Relaxed structures: FeAsO4

One point defect at a time was put into FeAsO4: O vacancy (site 2 of 4); As vacancy; Li interstitial. The perfect cell has 36 atoms. Its lattice was held, and the atoms relaxed.

FeAsO4 (P-1), spin-polarized, relaxed in r2SCAN:
{"group": "P-1", "cell": {"a": 5.301, "b": 5.397, "c": 6.509, "alpha": 72.23, "beta": 86.68, "gamma": 68.6}, "sites": [["As", "2i", 0.166, 0.1328, 0.7257], ["Fe", "2i", 0.2068, 0.2611, 0.2019], ["O", "2i", 0.082, 0.3598, 0.8777], ["O", "2i", 0.1097, 0.9456, 0.2919], ["O", "2i", 0.2571, 0.2865, 0.4843], ["O", "2i", 0.4231, 0.8437, 0.8642]]}

FeAsO4 (P-1), spin-polarized, relaxed in PBEsol:
{"group": "P-1", "cell": {"a": 5.328, "b": 5.455, "c": 6.519, "alpha": 72.68, "beta": 86.9, "gamma": 67.65}, "sites": [["As", "2i", 0.1636, 0.1331, 0.7258], ["Fe", "2i", 0.204, 0.2574, 0.2033], ["O", "2i", 0.0763, 0.36, 0.8806], ["O", "2i", 0.1112, 0.9468, 0.2917], ["O", "2i", 0.2513, 0.2861, 0.4831], ["O", "2i", 0.4281, 0.8442, 0.8631]]}

A neutral O vacancy (site 2 of 4) in FeAsO4 (P-1), 36-atom cell, spin-polarized, relaxed in r2SCAN:
35
Lattice="-3.6224 3.1761 -6.1696 4.9188 -2.002 -6.1861 -7.3586 -4.8938 -0.094" pbc="T T T"
Fe -4.343 -1.979 -11.169
O -5.554 -3.35 -10.707
As 0.211 1.021 -10.675
O 1.408 -1.459 -9.379
O -3.903 -1.414 -9.39
O -0.461 0.74 -9.164
O -0.981 -2.162 -8.127
O -6.257 -2.121 -8.056
As 0.65 -1.803 -7.934
As -4.627 -1.717 -7.913
Fe -7.418 -3.481 -7.507
Fe -2.055 -3.537 -7.452
O 1.433 -3.029 -7.086
O -3.805 -2.918 -7.065
O -1.248 -5.317 -7.041
O -4.58 -0.287 -6.961
O -1.772 2.093 -6.979
O 0.653 -0.404 -6.899
O -1.331 -3.36 -5.521
O -6.813 -3.349 -5.502
O -2.228 -0.807 -5.395
O -7.547 -0.72 -5.371
O -4.77 1.582 -5.414
O 2.892 -1.03 -5.348
Fe -3.925 -0.177 -4.958
Fe 1.249 -0.232 -4.974
As -1.127 -1.843 -4.564
As -6.722 -1.916 -4.521
O -5.082 -1.56 -4.413
O -5.787 -4.68 -3.29
O -1.95 -2.239 -3.103
O -7.412 -2.25 -3.036
As -6.371 -4.781 -1.715
O -0.647 -0.228 -1.665
Fe -1.75 -1.717 -1.308

A neutral O vacancy (site 2 of 4) in FeAsO4 (P-1), 36-atom cell, spin-polarized, relaxed in PBEsol:
35
Lattice="-3.5812 3.1743 -6.1832 4.9586 -1.9433 -6.2263 -7.4449 -4.9816 -0.0411" pbc="T T T"
Fe -4.347 -2.002 -11.174
O -5.544 -3.376 -10.715
As 0.298 1.063 -10.721
O -3.925 -1.424 -9.408
O 1.42 -1.424 -9.416
O -0.371 0.782 -9.191
O -6.279 -2.167 -8.051
O -0.982 -2.156 -8.14
As 0.661 -1.779 -7.959
As -4.64 -1.74 -7.912
Fe -7.431 -3.52 -7.493
Fe -2.038 -3.534 -7.459
O 1.469 -3.005 -7.109
O -3.789 -2.943 -7.071
O -1.273 -5.323 -7.035
O -1.702 2.1 -7.013
O 0.65 -0.37 -6.904
O -4.606 -0.303 -6.94
O -6.807 -3.401 -5.502
O -1.336 -3.388 -5.545
O 2.915 -0.985 -5.382
O -2.252 -0.816 -5.383
O -4.731 1.555 -5.428
O -7.587 -0.769 -5.337
Fe 1.275 -0.208 -5.012
Fe -3.944 -0.209 -4.945
As -1.117 -1.852 -4.575
As -6.735 -1.966 -4.493
O -5.084 -1.59 -4.388
O -5.925 -4.796 -3.279
O -1.924 -2.244 -3.082
O -7.416 -2.322 -2.994
As -6.467 -4.859 -1.667
O -0.67 -0.22 -1.631
Fe -1.754 -1.724 -1.303

A neutral O vacancy (site 2 of 4) in FeAsO4 (P-1), 36-atom cell, spin-polarized, relaxed in HSE06:
35
Lattice="-3.6113 3.2058 -6.255 5.039 -1.86 -6.2684 -7.6148 -5.0554 0.0086" pbc="T T T"
Fe -4.486 -1.952 -11.238
O -5.767 -3.284 -10.849
As 0.287 1.182 -10.833
O 1.391 -1.391 -9.47
O -4.055 -1.447 -9.45
O -0.295 0.902 -9.293
O -0.916 -2.146 -8.125
O -6.305 -2.201 -8.004
As 0.7 -1.737 -8
As -4.695 -1.741 -7.941
Fe -7.521 -3.531 -7.524
Fe -2.043 -3.502 -7.503
O 1.558 -2.924 -7.185
O -1.334 -5.309 -7.069
O -3.795 -2.894 -7.125
O -1.627 2.187 -7.126
O -4.657 -0.295 -7.026
O 0.691 -0.327 -6.99
O -6.981 -3.422 -5.479
O -1.369 -3.34 -5.533
O -4.806 1.586 -5.453
O 2.869 -0.954 -5.372
O -2.361 -0.825 -5.398
O -7.812 -0.833 -5.345
Fe -4.06 -0.204 -4.979
Fe 1.221 -0.174 -5.03
As -1.179 -1.798 -4.624
As -6.901 -1.975 -4.528
O -5.282 -1.556 -4.502
O -6.127 -4.834 -3.23
O -1.895 -2.189 -3.115
O -7.509 -2.312 -3.017
As -6.585 -4.928 -1.622
O -0.587 -0.244 -1.544
Fe -1.733 -1.722 -1.314

A neutral Li interstitial in FeAsO4 (P-1), 36-atom cell, spin-polarized, relaxed in r2SCAN:
37
Lattice="-3.6224 3.1761 -6.1696 4.9188 -2.002 -6.1861 -7.3586 -4.8938 -0.094" pbc="T T T"
Fe -4.338 -2.078 -11.246
As 0.238 1.058 -10.708
O -5.51 -3.434 -10.61
O -3.811 -1.359 -9.397
O -0.554 0.7 -9.257
Li -2.009 -0.615 -9.22
O -6.242 -2.088 -8.173
O -1.022 -2.067 -8.162
As 0.644 -1.758 -7.964
As -4.633 -1.697 -7.958
Fe -2.095 -3.578 -7.507
Fe -7.399 -3.445 -7.517
O -1.323 -5.371 -7.052
O 1.398 -3.016 -7.136
O -3.818 -2.89 -7.093
O -1.815 2.05 -7.074
O 0.722 -0.356 -6.975
O -4.548 -0.257 -7.004
O -4.317 -5.811 -5.485
O -1.468 -3.448 -5.528
O -6.781 -3.334 -5.545
O -4.786 1.621 -5.475
O -2.188 -0.806 -5.395
O -7.47 -0.672 -5.382
Fe 1.322 -0.233 -4.98
Fe -3.931 -0.138 -5.013
As -1.403 -2.039 -4.552
As -6.683 -1.923 -4.566
O 0.244 -1.683 -4.389
O -5.049 -1.53 -4.435
O -5.626 -4.49 -3.309
O -3.534 0.547 -3.247
O -2.134 -2.349 -3.08
O -7.409 -2.235 -3.094
O -0.627 -0.282 -1.859
As -6.35 -4.787 -1.828
Fe -1.76 -1.673 -1.312

A neutral Li interstitial in FeAsO4 (P-1), 36-atom cell, spin-polarized, relaxed in PBEsol:
37
Lattice="-3.5812 3.1743 -6.1832 4.9586 -1.9433 -6.2263 -7.4449 -4.9816 -0.0411" pbc="T T T"
Fe -4.363 -2.111 -11.248
As 0.311 1.09 -10.744
O -5.51 -3.454 -10.599
O -3.823 -1.375 -9.421
O -0.479 0.727 -9.275
Li -2.011 -0.559 -9.245
O -6.258 -2.154 -8.166
O -1.023 -2.05 -8.187
As -4.637 -1.72 -7.962
As 0.659 -1.727 -7.999
Fe -2.065 -3.557 -7.52
Fe -7.403 -3.49 -7.502
O 1.434 -2.986 -7.169
O -3.79 -2.913 -7.1
O -1.723 2.074 -7.115
O -1.381 -5.373 -7.026
O -4.569 -0.278 -6.989
O 0.723 -0.317 -6.986
O -4.394 -5.863 -5.453
O -1.438 -3.47 -5.55
O -6.803 -3.402 -5.54
O -4.734 1.595 -5.493
O -2.198 -0.821 -5.389
O -7.545 -0.738 -5.35
Fe -3.945 -0.184 -5.009
Fe 1.329 -0.23 -4.995
As -1.388 -2.052 -4.542
As -6.71 -1.984 -4.541
O 0.272 -1.686 -4.378
O -5.07 -1.56 -4.422
O -5.712 -4.534 -3.287
O -3.558 0.529 -3.254
O -2.125 -2.38 -3.063
O -7.42 -2.296 -3.044
O -0.625 -0.295 -1.869
As -6.43 -4.852 -1.795
Fe -1.761 -1.671 -1.305
